Relaxed structures from a DFT study of the ligand transfer O* + SF4 → O-SF3* + F*, which hands F to a top Ti atom (originally bonded to 5 O) on bare anatase TiO2(101)

They can include metastable forms and reference structures, such as a clean host or a free molecule. Learned potentials proposed many of the starting structures, and made any amorphous part.

A slab (F4O128STi64), relaxed in r2SCAN+rVV10 with the first 48 atoms held:
197
Lattice="12.7285 0 0 -3.7716 12.1569 0 0 0 30" pbc="T T F"
O 11.499 0.903 6
O 6.255 2.423 6
O 1.01 3.942 6
O 8.494 5.462 6
O 3.249 6.982 6
O -1.995 8.501 6
O 5.488 10.021 6
O 0.244 11.54 6
O 8.688 0.63 6.66
O 3.443 2.15 6.66
O 10.927 3.67 6.66
O 5.682 5.189 6.66
O 0.438 6.709 6.66
O 7.922 8.229 6.66
O 2.677 9.748 6.66
O -2.568 11.268 6.66
Ti 2.732 0.33 6.878
Ti 10.216 1.849 6.878
Ti 4.971 3.369 6.878
Ti -0.273 4.889 6.878
Ti 7.211 6.408 6.878
Ti 1.966 7.928 6.878
Ti 9.45 9.448 6.878
Ti 4.205 10.967 6.878
Ti 12.449 0.203 7.408
O 1.151 1.494 7.402
Ti 7.205 1.722 7.408
O 8.635 3.014 7.402
Ti 1.96 3.242 7.408
O 3.39 4.533 7.402
Ti 9.444 4.762 7.408
O -1.854 6.053 7.402
Ti 4.199 6.281 7.408
O 5.63 7.573 7.402
Ti -1.045 7.801 7.408
O 0.385 9.092 7.402
Ti 6.439 9.32 7.408
O 7.869 10.612 7.402
Ti 1.194 10.84 7.408
O 2.624 12.132 7.402
O 10.98 1.286 8.378
O 5.735 2.806 8.378
O 0.491 4.326 8.378
O 7.974 5.845 8.378
O 2.73 7.365 8.378
O -2.515 8.884 8.378
O 4.969 10.404 8.378
O -0.276 11.924 8.378
O 7.549 1.467 9.45
O 2.303 2.99 9.447
O 9.788 4.509 9.449
O -0.699 7.549 9.449
O 6.781 9.07 9.45
O -3.707 12.108 9.447
O 4.541 6.029 9.451
O 1.543 10.584 9.463
Ti 11.386 0.987 10.321
Ti 6.14 2.503 10.322
Ti 0.897 4.027 10.321
Ti 8.379 5.547 10.321
Ti 3.134 7.069 10.32
Ti -2.106 8.589 10.322
Ti 5.37 10.106 10.32
Ti 0.149 11.611 10.319
O 4.702 1.221 10.382
O -0.547 2.746 10.379
O 6.938 4.263 10.38
O 1.694 5.785 10.38
O 9.178 7.304 10.38
O 3.934 8.822 10.386
O -1.307 10.342 10.382
O 6.171 11.862 10.38
O 2.374 0.593 10.923
O 9.857 2.113 10.932
O 4.613 3.631 10.928
O -0.631 5.153 10.932
O 6.852 6.672 10.923
O 1.611 8.191 10.939
O 9.094 9.712 10.928
O 3.849 11.228 10.939
Ti 8.43 0.821 10.989
Ti 3.183 2.333 10.984
Ti 10.669 3.86 10.986
Ti 5.425 5.375 10.984
Ti 0.179 6.899 10.988
Ti 7.668 8.419 10.982
Ti 2.427 9.932 11.034
Ti -2.819 11.463 10.984
O 12.242 0.358 11.842
O 6.997 1.874 11.844
O 1.752 3.396 11.842
O 9.234 4.917 11.844
O 3.991 6.442 11.848
O -1.251 7.956 11.844
O 6.224 9.473 11.848
O 0.989 10.992 11.856
O 3.522 2.086 12.95
O 5.765 5.134 12.947
O 7.999 8.167 12.947
O -2.482 11.212 12.95
O 8.768 0.563 12.957
O 11.008 3.61 12.952
O 0.527 6.653 12.957
O 2.77 9.68 12.996
Ti 12.583 0.105 13.808
Ti 7.331 1.617 13.812
Ti 2.094 3.145 13.808
Ti 9.576 4.665 13.809
Ti 4.32 6.197 13.797
Ti -0.906 7.713 13.812
Ti 6.556 9.231 13.795
Ti 1.358 10.721 13.815
O 5.912 0.326 13.876
O 0.664 1.854 13.869
O 8.148 3.372 13.863
O 2.9 4.898 13.866
O 10.388 6.413 13.862
O 5.143 7.932 13.897
O -0.093 9.451 13.876
O 7.376 10.973 13.866
O 11.067 1.224 14.411
O 5.819 2.737 14.399
O 0.576 4.261 14.411
O 8.064 5.779 14.424
O -2.424 8.825 14.399
O -0.188 11.86 14.416
Ti 4.375 1.448 14.472
Ti -0.863 2.979 14.473
Ti 6.624 4.487 14.455
Ti 1.371 6.016 14.481
O 2.823 7.296 14.455
Ti 8.872 7.537 14.454
O 5.062 10.336 14.454
Ti -1.62 10.587 14.472
Ti 5.855 12.102 14.481
Ti 3.636 9.043 14.608
O 2.974 2.499 15.344
O 10.455 4.018 15.347
O 5.21 5.528 15.34
O 7.459 8.581 15.34
O -3.04 11.613 15.344
O 8.212 0.981 15.352
O -0.037 7.061 15.352
O 2.198 10.101 15.381
O 4.785 1.164 16.419
O -0.465 2.686 16.42
O 6.998 4.177 16.403
O 1.745 5.697 16.423
O 9.279 7.274 16.402
O -1.228 10.279 16.419
O 6.27 11.84 16.423
O 4.009 8.767 16.515
Ti 5.514 5.324 17.321
Ti 7.742 8.352 17.318
Ti 8.55 0.728 17.396
O 1.879 0.959 17.376
Ti 3.314 2.242 17.387
O 9.351 2.49 17.395
Ti 10.787 3.774 17.386
O 4.121 3.986 17.39
O -1.141 5.526 17.394
Ti 0.305 6.812 17.396
O 6.351 7.043 17.37
O 1.112 8.549 17.41
Ti 2.564 9.832 17.397
O 8.608 10.077 17.391
Ti -2.693 11.365 17.387
O 3.359 11.599 17.41
Ti 5.54 0.593 17.92
Ti 0.298 2.124 17.92
Ti 7.772 3.636 17.894
Ti 2.524 5.144 17.917
Ti 10.025 6.695 17.892
Ti -0.459 9.727 17.919
Ti 7.029 11.259 17.917
O 7.068 1.829 18.149
O 9.298 4.872 18.115
O 4.038 6.362 18.08
O -1.186 7.902 18.148
O 6.314 9.453 18.078
O 1.052 10.946 18.134
O 12.331 0.305 18.156
O 1.83 3.327 18.155
Ti 4.779 8.2 18.18
O 9.51 0.035 18.801
O 4.258 1.544 18.798
O 11.738 3.074 18.793
O 6.52 4.649 18.794
O 1.251 6.101 18.801
O 8.686 7.592 18.792
O -1.746 10.67 18.798
O 3.435 9.189 18.87
F 5.431 7.724 19.954
S 7.125 6.491 20.345
F 8.354 5.597 20.783
F 6.16 5.785 21.339
F 7.514 7.64 21.317

A slab (F4O128STi64), relaxed in r2SCAN+rVV10 with the first 48 atoms held:
197
Lattice="12.7285 0 0 -3.7716 12.1569 0 0 0 30" pbc="T T F"
O 11.499 0.903 6
O 6.255 2.423 6
O 1.01 3.942 6
O 8.494 5.462 6
O 3.249 6.982 6
O -1.995 8.501 6
O 5.488 10.021 6
O 0.244 11.54 6
O 8.688 0.63 6.66
O 3.443 2.15 6.66
O 10.927 3.67 6.66
O 5.682 5.189 6.66
O 0.438 6.709 6.66
O 7.922 8.229 6.66
O 2.677 9.748 6.66
O -2.568 11.268 6.66
Ti 2.732 0.33 6.878
Ti 10.216 1.849 6.878
Ti 4.971 3.369 6.878
Ti -0.273 4.889 6.878
Ti 7.211 6.408 6.878
Ti 1.966 7.928 6.878
Ti 9.45 9.448 6.878
Ti 4.205 10.967 6.878
Ti 12.449 0.203 7.408
O 1.151 1.494 7.402
Ti 7.205 1.722 7.408
O 8.635 3.014 7.402
Ti 1.96 3.242 7.408
O 3.39 4.533 7.402
Ti 9.444 4.762 7.408
O -1.854 6.053 7.402
Ti 4.199 6.281 7.408
O 5.63 7.573 7.402
Ti -1.045 7.801 7.408
O 0.385 9.092 7.402
Ti 6.439 9.32 7.408
O 7.869 10.612 7.402
Ti 1.194 10.84 7.408
O 2.624 12.132 7.402
O 10.98 1.286 8.378
O 5.735 2.806 8.378
O 0.491 4.326 8.378
O 7.974 5.845 8.378
O 2.73 7.365 8.378
O -2.515 8.884 8.378
O 4.969 10.404 8.378
O -0.276 11.924 8.378
O 2.303 2.99 9.448
O 9.787 4.508 9.449
O 4.541 6.029 9.45
O 6.781 9.071 9.448
O -3.708 12.107 9.447
O 7.549 1.467 9.451
O -0.697 7.55 9.45
O 1.543 10.584 9.468
Ti 11.386 0.986 10.322
Ti 6.136 2.502 10.322
Ti 0.899 4.026 10.321
Ti 8.376 5.543 10.321
Ti 3.134 7.07 10.321
Ti -2.102 8.592 10.322
Ti 5.36 10.112 10.308
Ti 0.16 11.604 10.316
O 4.701 1.22 10.381
O -0.548 2.746 10.378
O 6.938 4.262 10.38
O 1.694 5.785 10.381
O 9.177 7.304 10.376
O 3.935 8.823 10.388
O -1.306 10.341 10.382
O 6.17 11.861 10.381
O 2.372 0.594 10.924
O 9.857 2.112 10.934
O 4.613 3.63 10.926
O -0.631 5.154 10.931
O 6.852 6.672 10.923
O 1.61 8.19 10.943
O 9.094 9.712 10.925
O 3.85 11.229 10.94
Ti 8.429 0.825 10.991
Ti 3.181 2.328 10.985
Ti 10.67 3.861 10.985
Ti 5.423 5.375 10.985
Ti 0.179 6.898 10.989
Ti 7.676 8.414 10.972
Ti -2.815 11.466 10.984
Ti 2.429 9.927 11.065
O 12.243 0.359 11.842
O 6.993 1.874 11.846
O 1.749 3.394 11.843
O 9.234 4.919 11.844
O 3.992 6.444 11.847
O -1.254 7.955 11.846
O 6.221 9.472 11.843
O 0.984 10.995 11.861
O 3.523 2.09 12.949
O 5.763 5.133 12.946
O 8 8.17 12.946
O 8.766 0.566 12.961
O 11.009 3.614 12.953
O 0.524 6.65 12.959
O 2.765 9.685 13.002
O -2.487 11.207 12.951
Ti 6.525 9.249 13.748
Ti 12.58 0.106 13.807
Ti 7.325 1.618 13.815
Ti 2.092 3.145 13.806
Ti 9.564 4.656 13.809
Ti 4.322 6.195 13.802
Ti -0.9 7.719 13.813
Ti 1.373 10.711 13.819
O 5.91 0.326 13.88
O 0.66 1.855 13.868
O 8.144 3.371 13.863
O 2.895 4.899 13.863
O 10.382 6.417 13.869
O 5.146 7.932 13.909
O -0.097 9.452 13.875
O 7.37 10.977 13.86
O 11.065 1.227 14.41
O 5.818 2.737 14.411
O 0.575 4.261 14.421
O 8.059 5.783 14.417
Ti 8.883 7.53 14.438
O -2.423 8.822 14.42
O -0.194 11.862 14.414
Ti 4.37 1.442 14.473
Ti -0.864 2.982 14.473
Ti 6.612 4.492 14.466
Ti 1.374 6.016 14.483
O 2.821 7.296 14.456
O 5.059 10.34 14.452
Ti -1.617 10.594 14.474
Ti 5.853 12.108 14.485
Ti 3.646 9.027 14.685
O 2.967 2.494 15.342
O 10.445 4.011 15.346
O 5.199 5.521 15.335
O 7.45 8.603 15.331
O -3.044 11.613 15.345
O 8.207 0.98 15.357
O -0.034 7.067 15.352
O 2.187 10.102 15.396
O 4.776 1.157 16.42
O -0.473 2.683 16.423
O 7.015 4.204 16.409
O 1.747 5.71 16.43
O 9.234 7.258 16.427
O -1.224 10.29 16.425
O 6.274 11.851 16.424
O 3.998 8.775 16.53
Ti 7.637 8.388 17.206
O 6.336 7.05 17.346
Ti 8.537 0.728 17.398
O 1.872 0.96 17.379
Ti 3.308 2.24 17.383
O 9.354 2.488 17.402
Ti 10.767 3.743 17.387
O 4.1 3.992 17.369
Ti 5.514 5.303 17.357
O -1.172 5.54 17.351
Ti 0.314 6.828 17.393
O 1.107 8.546 17.424
Ti 2.587 9.82 17.411
O 8.6 10.083 17.393
Ti -2.704 11.358 17.386
O 3.359 11.591 17.425
Ti 5.531 0.59 17.924
Ti 0.301 2.128 17.923
Ti 7.752 3.656 17.921
Ti 2.519 5.145 17.928
Ti 10.065 6.65 17.852
Ti -0.458 9.738 17.926
Ti 7.03 11.281 17.922
O 7.062 1.828 18.135
O 9.299 4.877 18.148
O 4.028 6.356 18.126
O -1.204 7.897 18.143
O 6.309 9.462 18.055
O 1.046 10.945 18.141
O 12.329 0.311 18.165
O 1.824 3.328 18.16
Ti 4.798 8.146 18.337
O 9.502 0.038 18.804
O 4.254 1.55 18.796
O 11.736 3.083 18.793
O 6.469 4.608 18.776
O 1.223 6.093 18.801
O 8.677 7.632 18.845
O -1.764 10.655 18.804
O 3.422 9.173 18.899
F 5.527 7.768 19.941
S 8.25 8.003 20.511
F 7.896 6.497 20.699
F 9.791 7.943 20.84
F 7.976 8.213 22.128

A slab (F4O128STi64), relaxed in r2SCAN+rVV10 with the first 48 atoms held:
197
Lattice="12.7285 0 0 -3.7716 12.1569 0 0 0 30" pbc="T T F"
O 11.499 0.903 6
O 6.255 2.423 6
O 1.01 3.942 6
O 8.494 5.462 6
O 3.249 6.982 6
O -1.995 8.501 6
O 5.488 10.021 6
O 0.244 11.54 6
O 8.688 0.63 6.66
O 3.443 2.15 6.66
O 10.927 3.67 6.66
O 5.682 5.189 6.66
O 0.438 6.709 6.66
O 7.922 8.229 6.66
O 2.677 9.748 6.66
O -2.568 11.268 6.66
Ti 2.732 0.33 6.878
Ti 10.216 1.849 6.878
Ti 4.971 3.369 6.878
Ti -0.273 4.889 6.878
Ti 7.211 6.408 6.878
Ti 1.966 7.928 6.878
Ti 9.45 9.448 6.878
Ti 4.205 10.967 6.878
Ti 12.449 0.203 7.408
O 1.151 1.494 7.402
Ti 7.205 1.722 7.408
O 8.635 3.014 7.402
Ti 1.96 3.242 7.408
O 3.39 4.533 7.402
Ti 9.444 4.762 7.408
O -1.854 6.053 7.402
Ti 4.199 6.281 7.408
O 5.63 7.573 7.402
Ti -1.045 7.801 7.408
O 0.385 9.092 7.402
Ti 6.439 9.32 7.408
O 7.869 10.612 7.402
Ti 1.194 10.84 7.408
O 2.624 12.132 7.402
O 10.98 1.286 8.378
O 5.735 2.806 8.378
O 0.491 4.326 8.378
O 7.974 5.845 8.378
O 2.73 7.365 8.378
O -2.515 8.884 8.378
O 4.969 10.404 8.378
O -0.276 11.924 8.378
O 7.548 1.467 9.449
O 2.303 2.989 9.448
O 9.787 4.51 9.448
O -0.7 7.549 9.449
O -3.707 12.108 9.448
O 4.539 6.028 9.451
O 6.782 9.071 9.451
O 1.543 10.583 9.464
Ti 11.385 0.988 10.322
Ti 6.138 2.506 10.322
Ti 0.896 4.026 10.321
Ti 8.378 5.548 10.321
Ti 3.132 7.065 10.322
Ti -2.109 8.588 10.322
Ti 5.374 10.108 10.322
Ti 0.143 11.615 10.307
O 4.7 1.22 10.381
O -0.549 2.747 10.377
O 6.936 4.265 10.379
O 1.693 5.784 10.38
O 9.176 7.306 10.379
O 3.931 8.824 10.382
O -1.307 10.343 10.381
O 6.171 11.863 10.38
O 2.375 0.592 10.924
O 9.856 2.113 10.933
O 4.612 3.631 10.928
O -0.632 5.154 10.933
O 6.85 6.673 10.924
O 1.609 8.191 10.941
O 9.093 9.713 10.928
O 3.848 11.229 10.94
Ti 8.429 0.824 10.99
Ti 3.182 2.334 10.988
Ti 10.668 3.862 10.988
Ti 5.424 5.378 10.989
Ti 0.178 6.9 10.991
Ti 7.665 8.42 10.988
Ti 2.438 9.925 11.031
Ti -2.821 11.462 10.988
O 12.242 0.36 11.841
O 6.994 1.876 11.843
O 1.75 3.394 11.842
O 9.232 4.919 11.841
O 3.991 6.449 11.849
O -1.254 7.958 11.843
O 6.218 9.471 11.849
O 0.988 10.993 11.853
O 5.759 5.135 12.948
O 7.995 8.172 12.948
O 8.762 0.564 12.958
O 3.521 2.089 12.953
O 11.003 3.613 12.953
O 0.524 6.658 12.958
O 2.769 9.68 13.006
O -2.487 11.211 12.953
Ti 12.58 0.112 13.809
Ti 7.327 1.625 13.812
Ti 2.086 3.145 13.809
Ti 9.571 4.669 13.808
Ti 4.316 6.186 13.808
Ti -0.915 7.713 13.813
Ti 6.565 9.238 13.808
Ti 1.333 10.738 13.763
O 5.901 0.331 13.87
O 0.658 1.858 13.868
O 8.142 3.374 13.86
O 2.891 4.902 13.862
O 10.384 6.417 13.861
O 5.132 7.94 13.915
O -0.102 9.459 13.871
O 7.37 10.979 13.863
O 11.062 1.229 14.408
O 5.816 2.741 14.41
O 0.569 4.263 14.408
O 8.056 5.785 14.409
O -2.429 8.826 14.41
O -0.195 11.864 14.421
Ti 4.37 1.455 14.482
Ti -0.871 2.984 14.481
Ti 6.619 4.495 14.466
Ti 1.364 6.019 14.485
O 2.819 7.298 14.473
Ti 8.863 7.54 14.466
O 5.059 10.339 14.472
Ti -1.628 10.589 14.481
Ti 5.849 12.107 14.485
Ti 3.654 9.028 14.621
O 8.203 0.987 15.349
O 2.962 2.5 15.343
O 10.446 4.024 15.347
O 5.2 5.526 15.335
O -0.046 7.067 15.35
O 7.457 8.589 15.335
O -3.044 11.624 15.344
O 2.17 10.121 15.372
O 4.781 1.18 16.43
O -0.474 2.691 16.425
O 7.011 4.209 16.408
O 1.721 5.689 16.423
O 9.251 7.25 16.409
O -1.244 10.278 16.43
O 6.27 11.864 16.423
O 3.946 8.813 16.569
Ti 2.484 9.891 17.24
Ti 8.541 0.748 17.396
O 1.869 0.965 17.372
Ti 3.298 2.24 17.394
O 9.346 2.495 17.393
Ti 10.776 3.781 17.391
O 4.1 3.985 17.372
Ti 5.5 5.278 17.353
O -1.148 5.528 17.393
Ti 0.282 6.815 17.395
O 6.299 7.079 17.369
Ti 7.782 8.376 17.353
O 1.094 8.565 17.389
O 8.602 10.096 17.372
Ti -2.697 11.38 17.393
O 3.338 11.611 17.388
Ti 5.535 0.614 17.936
Ti 0.284 2.133 17.931
Ti 7.759 3.665 17.923
Ti 2.506 5.15 17.918
Ti 9.993 6.697 17.923
Ti -0.481 9.725 17.936
Ti 7.017 11.273 17.918
O 9.291 4.875 18.144
O 4.012 6.362 18.065
O 6.306 9.476 18.065
O 1.033 10.959 18.104
O 12.323 0.313 18.163
O 7.063 1.835 18.154
O 1.818 3.33 18.163
O -1.195 7.904 18.154
Ti 4.903 8.107 18.196
O 9.485 0.034 18.8
O 4.24 1.551 18.807
O 11.726 3.081 18.799
O 6.461 4.612 18.771
O 1.244 6.123 18.8
O 8.703 7.656 18.771
O -1.76 10.685 18.807
O 3.355 9.25 18.953
F 5.297 7.817 19.912
F 1.528 9.092 20.342
F 2.973 11.047 20.337
S 3.042 9.486 20.601
F 2.562 9.844 22.17

A slab (F4O128STi64), relaxed in r2SCAN+rVV10 with the first 48 atoms held:
197
Lattice="12.7285 0 0 -3.7716 12.1569 0 0 0 30" pbc="T T F"
O 11.499 0.903 6
O 6.255 2.423 6
O 1.01 3.942 6
O 8.494 5.462 6
O 3.249 6.982 6
O -1.995 8.501 6
O 5.488 10.021 6
O 0.244 11.54 6
O 8.688 0.63 6.66
O 3.443 2.15 6.66
O 10.927 3.67 6.66
O 5.682 5.189 6.66
O 0.438 6.709 6.66
O 7.922 8.229 6.66
O 2.677 9.748 6.66
O -2.568 11.268 6.66
Ti 2.732 0.33 6.878
Ti 10.216 1.849 6.878
Ti 4.971 3.369 6.878
Ti -0.273 4.889 6.878
Ti 7.211 6.408 6.878
Ti 1.966 7.928 6.878
Ti 9.45 9.448 6.878
Ti 4.205 10.967 6.878
Ti 12.449 0.203 7.408
O 1.151 1.494 7.402
Ti 7.205 1.722 7.408
O 8.635 3.014 7.402
Ti 1.96 3.242 7.408
O 3.39 4.533 7.402
Ti 9.444 4.762 7.408
O -1.854 6.053 7.402
Ti 4.199 6.281 7.408
O 5.63 7.573 7.402
Ti -1.045 7.801 7.408
O 0.385 9.092 7.402
Ti 6.439 9.32 7.408
O 7.869 10.612 7.402
Ti 1.194 10.84 7.408
O 2.624 12.132 7.402
O 10.98 1.286 8.378
O 5.735 2.806 8.378
O 0.491 4.326 8.378
O 7.974 5.845 8.378
O 2.73 7.365 8.378
O -2.515 8.884 8.378
O 4.969 10.404 8.378
O -0.276 11.924 8.378
O 7.548 1.467 9.449
O 2.304 2.99 9.448
O 9.788 4.509 9.448
O -3.706 12.108 9.447
O 4.54 6.028 9.451
O -0.699 7.55 9.451
O 6.781 9.071 9.452
O 1.543 10.582 9.465
Ti 11.385 0.989 10.321
Ti 6.14 2.505 10.321
Ti 0.896 4.027 10.321
Ti 8.379 5.549 10.32
Ti 3.133 7.065 10.322
Ti -2.107 8.588 10.322
Ti 5.375 10.105 10.322
Ti 0.145 11.615 10.309
O 4.701 1.22 10.381
O -0.548 2.747 10.378
O 6.938 4.264 10.381
O 1.693 5.785 10.382
O 9.176 7.306 10.38
O 3.931 8.823 10.384
O -1.305 10.343 10.382
O 6.171 11.862 10.38
O 2.376 0.593 10.923
O 9.857 2.112 10.934
O 4.613 3.631 10.927
O -0.631 5.154 10.932
O 6.852 6.673 10.924
O 1.61 8.19 10.945
O 9.093 9.713 10.927
O 3.847 11.228 10.938
Ti 8.43 0.819 10.988
Ti 3.183 2.335 10.987
Ti 10.667 3.861 10.988
Ti 5.426 5.377 10.987
Ti 0.177 6.899 10.993
Ti 7.667 8.419 10.989
Ti 2.435 9.925 11.033
Ti -2.82 11.463 10.985
O 12.242 0.36 11.84
O 6.994 1.874 11.843
O 1.75 3.395 11.841
O 9.235 4.922 11.842
O 3.992 6.446 11.849
O -1.254 7.958 11.845
O 6.217 9.47 11.85
O 0.991 10.997 11.855
O 5.76 5.134 12.947
O 7.996 8.171 12.948
O 8.761 0.556 12.953
O 3.523 2.091 12.953
O 11.006 3.615 12.953
O 0.519 6.653 12.962
O 2.77 9.683 13.009
O -2.485 11.213 12.95
Ti 12.58 0.112 13.806
Ti 7.33 1.628 13.807
Ti 2.087 3.144 13.808
Ti 9.573 4.671 13.808
Ti 4.316 6.184 13.804
Ti -0.912 7.716 13.815
Ti 6.563 9.235 13.809
Ti 1.339 10.739 13.772
O 5.908 0.329 13.881
O 0.658 1.857 13.867
O 8.144 3.377 13.855
O 2.892 4.9 13.865
O 10.389 6.417 13.867
O 5.132 7.937 13.914
O -0.102 9.462 13.866
O 7.37 10.977 13.861
O 11.063 1.229 14.402
O 5.819 2.742 14.407
O 0.57 4.263 14.413
O 8.059 5.785 14.408
O -2.428 8.828 14.409
O -0.192 11.866 14.421
Ti 4.371 1.456 14.482
Ti -0.871 2.984 14.48
Ti 6.622 4.496 14.464
Ti 1.364 6.019 14.488
O 2.817 7.295 14.462
Ti 8.865 7.541 14.465
O 5.059 10.335 14.482
Ti -1.627 10.591 14.477
Ti 5.852 12.105 14.48
Ti 3.649 9.025 14.62
O 8.22 1.002 15.342
O 2.961 2.499 15.343
O 10.447 4.022 15.348
O 5.202 5.524 15.334
O 7.459 8.586 15.336
O -3.042 11.624 15.342
O -0.035 7.082 15.357
O 2.166 10.107 15.38
O 4.78 1.19 16.432
O -0.476 2.685 16.425
O 7.013 4.207 16.409
O 1.724 5.693 16.425
O 9.255 7.246 16.405
O -1.24 10.278 16.423
O 6.278 11.868 16.419
O 3.932 8.781 16.563
Ti 5.501 5.276 17.349
Ti 2.498 9.901 17.261
O 3.322 11.643 17.32
Ti 8.537 0.752 17.379
O 1.866 0.962 17.372
Ti 3.296 2.238 17.394
O 9.35 2.493 17.398
Ti 10.779 3.78 17.391
O 4.101 3.984 17.375
O -1.142 5.527 17.393
Ti 0.289 6.813 17.402
O 6.305 7.076 17.37
Ti 7.786 8.373 17.354
O 1.122 8.562 17.448
O 8.605 10.096 17.365
Ti -2.698 11.377 17.389
Ti 5.537 0.621 17.936
Ti 0.283 2.128 17.931
Ti 7.762 3.666 17.925
Ti 2.507 5.146 17.92
Ti 9.998 6.696 17.918
Ti -0.477 9.726 17.928
Ti 7.015 11.269 17.915
O 9.294 4.875 18.143
O 4.009 6.364 18.054
O -1.192 7.906 18.143
O 6.321 9.467 18.069
O 1.034 10.964 18.098
O 12.32 0.308 18.168
O 7.066 1.838 18.161
O 1.815 3.327 18.16
Ti 4.892 8.106 18.169
O 9.454 0 18.794
O 4.234 1.552 18.808
O 11.728 3.081 18.8
O 6.462 4.613 18.771
O 1.239 6.106 18.805
O 8.712 7.656 18.77
O -1.755 10.681 18.802
O 3.506 9.432 18.917
F 5.217 7.815 19.916
F 2.894 11.3 20.172
S 3.768 10.02 20.521
F 2.634 9.049 21.003
F 3.811 10.605 22.087
